Relaxed surfaces of ZnO (P63mc)

Miller indices refer to the conventional cell with roughly a = 3.2 Å, c = 5.2 Å. A slab's termination, or an adsorbate's site, needn't be the most stable one. Unless it was free, the lattice is the bulk crystal's, which may come from another functional.

A (10-14) slab (36 O and 36 Zn atoms), relaxed in r2SCAN+rVV10 with the first 28 atoms held:
72
Lattice="6.4502 0 0 0 12.3213 0 0 0 24.1485" pbc="T T F"
Zn 0 11.137 10.111
Zn 3.225 11.137 10.111
Zn 1.613 4.132 10.504
Zn 4.838 4.132 10.504
O 1.613 2.18 10.721
O 4.838 2.18 10.721
O 0 7.496 11.114
O 3.225 7.496 11.114
Zn 1.613 8.604 11.289
Zn 4.838 8.604 11.289
Zn 0 1.599 11.682
Zn 3.225 1.599 11.682
O 0 11.968 11.899
O 3.225 11.968 11.899
O 1.613 4.964 12.292
O 4.838 4.964 12.292
Zn 0 6.072 12.467
Zn 3.225 6.072 12.467
Zn 1.613 11.388 12.86
Zn 4.838 11.388 12.86
O 1.613 9.436 13.077
O 4.838 9.436 13.077
O 0 2.431 13.47
O 3.225 2.431 13.47
Zn 1.613 3.539 13.645
Zn 4.838 3.539 13.645
Zn 0 8.856 14.037
Zn 3.225 8.856 14.037
O 0 9.653 7.009
O 3.225 9.653 7.009
O 1.613 2.872 7.501
O 4.838 2.872 7.501
Zn 0 11.323 7.517
Zn 3.225 11.323 7.517
Zn 0 3.736 7.873
Zn 3.225 3.736 7.873
Zn 1.613 8.914 7.902
Zn 4.838 8.914 7.902
O 1.613 7.137 8.406
O 4.838 7.137 8.406
O 0 0.358 8.689
O 3.225 0.358 8.689
Zn 1.613 1.527 8.874
Zn 4.838 1.527 8.874
Zn 0 6.656 9.279
Zn 3.225 6.656 9.279
O 0 4.68 9.545
O 3.225 4.68 9.545
O 1.613 10.071 9.805
O 4.838 10.071 9.805
O 0 6.942 14.286
O 3.225 6.942 14.286
O 1.613 12.274 14.624
O 4.838 12.274 14.624
Zn 0 1.111 14.918
Zn 3.225 1.111 14.918
Zn 1.613 6.18 15.28
Zn 4.838 6.18 15.28
O 1.613 4.334 15.379
O 4.838 4.334 15.379
Zn 1.613 10.77 15.742
Zn 4.838 10.77 15.742
O 0 9.787 15.909
O 3.225 9.787 15.909
Zn 1.613 2.873 16.532
Zn 4.838 2.873 16.532
O 0 1.877 16.674
O 3.225 1.877 16.674
Zn 0 8.043 16.882
Zn 3.225 8.043 16.882
O 1.613 7.23 16.972
O 4.838 7.23 16.972

A (10-13) slab (28 O and 28 Zn atoms), relaxed in r2SCAN+rVV10 with the first 22 atoms held:
56
Lattice="6.4502 0 0 1.6125 9.8595 0 0 0 24.2442" pbc="T T F"
O 3.225 8.313 10.118
O 6.45 8.313 10.118
Zn 1.613 9.434 10.159
Zn 4.838 9.434 10.159
O 1.613 2.988 10.363
O 4.838 2.988 10.363
Zn 3.225 2.526 11.386
Zn 6.45 2.526 11.386
O 1.613 5.939 11.59
O 4.838 5.939 11.59
Zn 3.225 7.06 11.631
Zn 6.45 7.06 11.631
O 3.225 0.614 11.835
O 6.45 0.614 11.835
Zn 1.613 0.153 12.858
Zn 4.838 0.153 12.858
O 3.225 3.566 13.062
O 6.45 3.566 13.062
Zn 1.613 4.687 13.103
Zn 4.838 4.687 13.103
O 3.225 8.1 13.307
O 6.45 8.1 13.307
O 1.613 3.293 7.172
O 4.839 3.295 7.175
Zn 6.451 4.147 7.426
Zn 3.225 4.164 7.4
O 1.613 7.576 7.38
O 4.837 7.785 7.426
Zn 1.614 9.34 7.471
Zn 3.318 7.263 8.31
Zn 6.357 7.264 8.309
O 6.451 0.9 8.6
Zn 1.695 1.966 8.579
Zn 4.756 1.965 8.579
O 3.225 0.912 8.814
O 3.222 5.379 8.928
O 6.454 5.384 8.934
Zn 1.613 4.899 9.891
Zn 4.838 4.895 9.89
Zn 1.608 7.625 14.335
Zn 4.842 7.677 14.332
Zn 3.297 2.262 14.529
Zn 6.376 2.274 14.539
O 4.842 1.129 14.576
O 1.608 1.243 14.645
O 4.839 5.758 14.826
O 1.614 5.699 14.879
Zn 3.27 5.038 15.58
Zn 6.408 5.042 15.585
Zn 3.218 9.541 15.816
Zn 6.455 9.533 15.86
O 1.617 8.644 16.022
O 4.831 8.668 16.033
O 3.337 3.288 16.299
O 6.345 3.294 16.31
Zn 1.617 2.986 16.645

A (10-12) slab (28 O and 28 Zn atoms), relaxed in r2SCAN+rVV10 with the first 22 atoms held:
56
Lattice="6.4502 0 0 0 7.6293 0 0 0 27.2564" pbc="T T F"
O 0 2.157 11.585
O 3.225 2.157 11.585
Zn 1.613 6.398 12.043
Zn 4.838 6.398 12.043
O 0 5.29 12.219
O 3.225 5.29 12.219
Zn 1.613 1.901 12.677
Zn 4.838 1.901 12.677
O 1.613 0.112 13.487
O 4.838 0.112 13.487
Zn 0 4.353 13.945
Zn 3.225 4.353 13.945
O 1.613 3.245 14.121
O 4.838 3.245 14.121
Zn 0 7.486 14.579
Zn 3.225 7.486 14.579
O 0 5.696 15.389
O 3.225 5.696 15.389
Zn 1.613 2.308 15.848
Zn 4.838 2.308 15.848
O 0 1.2 16.023
O 3.225 1.2 16.023
Zn 0.229 0.649 7.651
O 0.375 2.426 7.742
O 3.068 5.247 7.785
O 6.389 6.548 7.9
Zn 2.181 3.407 8.129
O 3.44 1.948 8.368
Zn 5.081 2.874 8.373
Zn 4.664 5.915 8.643
Zn 1.607 5.978 8.79
O 4.919 4.233 9.724
O 1.613 4.262 9.825
Zn 3.219 0.933 10.009
O 4.75 7.303 10.24
O 1.64 7.384 10.26
Zn 6.394 0.6 10.444
Zn 0.034 3.954 10.803
Zn 3.276 3.96 10.775
Zn 1.613 5.418 16.494
Zn 4.838 5.406 16.457
O 1.613 3.632 17.341
O 4.838 3.637 17.285
Zn 3.291 0.269 17.758
Zn 6.384 0.269 17.758
O 4.838 6.748 17.888
O 1.613 6.845 17.908
Zn 3.294 3.357 18.474
Zn 6.382 3.357 18.473
O 3.329 1.559 19.234
O 6.346 1.559 19.234
Zn 1.613 5.583 19.395
Zn 4.838 5.623 19.478
Zn 1.613 1.491 19.643
O 0.001 4.791 19.796
O 3.224 4.791 19.797

A (10-14) slab (36 O and 36 Zn atoms), relaxed in r2SCAN+rVV10 with the first 28 atoms held:
72
Lattice="6.4502 0 0 0 12.3213 0 0 0 24.5412" pbc="T T F"
Zn 0 6.664 10.286
Zn 3.225 6.664 10.286
O 0 4.712 10.504
O 3.225 4.712 10.504
O 1.613 10.029 10.896
O 4.838 10.029 10.896
Zn 0 11.137 11.071
Zn 3.225 11.137 11.071
Zn 1.613 4.132 11.464
Zn 4.838 4.132 11.464
O 1.613 2.18 11.682
O 4.838 2.18 11.682
O 0 7.496 12.074
O 3.225 7.496 12.074
Zn 1.613 8.604 12.249
Zn 4.838 8.604 12.249
Zn 0 1.599 12.642
Zn 3.225 1.599 12.642
O 0 11.968 12.86
O 3.225 11.968 12.86
O 1.613 4.964 13.252
O 4.838 4.964 13.252
Zn 0 6.072 13.427
Zn 3.225 6.072 13.427
Zn 1.613 11.388 13.82
Zn 4.838 11.388 13.82
O 1.613 9.436 14.037
O 4.838 9.436 14.037
O 3.245 5.441 7.398
O 6.429 5.442 7.398
O 1.615 0.41 7.474
Zn 1.612 6.181 7.74
Zn 4.837 6.276 7.748
Zn 0.265 11.604 8.026
Zn 2.964 11.604 8.028
O 3.24 9.801 8.181
O 6.438 9.801 8.18
O 4.837 2.841 8.616
Zn 3.271 3.877 8.557
Zn 6.403 3.877 8.557
O 1.612 3.052 8.787
Zn 1.614 9.191 9.006
Zn 4.839 9.244 9.029
Zn 1.613 1.314 9.425
O 1.612 7.282 9.377
O 4.838 7.314 9.4
O 3.264 0.253 9.789
O 6.411 0.252 9.784
Zn 4.839 1.386 9.793
Zn 1.663 3.405 14.395
Zn 4.955 3.512 14.463
O 0.051 2.365 14.566
O 3.314 2.412 14.649
Zn 0.014 8.835 14.987
Zn 3.206 8.847 14.991
O 0.16 6.867 15.29
O 3.199 6.882 15.288
Zn 3.13 0.755 15.623
O 4.717 12.052 15.681
O 1.432 12.248 15.79
Zn 1.687 5.905 15.949
Zn 4.894 6.334 15.877
Zn 6.196 0.956 15.967
O 4.998 4.529 16.316
O 1.827 4.078 16.587
Zn 1.533 10.537 16.731
Zn 3.638 3.22 16.846
O 3.129 9.614 16.808
O 6.404 9.576 16.816
Zn 4.779 10.427 16.757
Zn 0.058 3.446 16.978
O 5.21 2.089 17.296

A (10-13) slab (14 O and 14 Zn atoms), relaxed in r2SCAN+rVV10 with the first 12 atoms held:
28
Lattice="3.2251 0 0 1.6125 9.8595 0 0 0 23.2215" pbc="T T F"
Zn 1.613 4.9 9.914
O 3.225 8.313 10.118
Zn 1.613 9.434 10.159
O 1.613 2.988 10.363
Zn 3.225 2.526 11.386
O 1.613 5.939 11.59
Zn 3.225 7.06 11.631
O 3.225 0.614 11.835
Zn 1.613 0.153 12.858
O 3.225 3.566 13.062
Zn 1.613 4.687 13.103
O 3.225 8.1 13.307
O 1.613 3.233 7.119
Zn 1.613 9.443 7.27
Zn 3.225 4.111 7.376
O 1.613 7.643 7.367
Zn 3.225 7.228 8.402
O 3.225 0.876 8.597
Zn 1.613 2.034 8.649
O 3.225 5.343 8.87
Zn 1.613 7.686 14.404
O 1.613 1.217 14.489
Zn 3.225 2.314 14.729
O 1.613 5.772 14.797
Zn 3.225 5.025 15.594
Zn 3.225 9.68 15.853
O 1.613 8.783 16
O 3.225 3.355 16.273
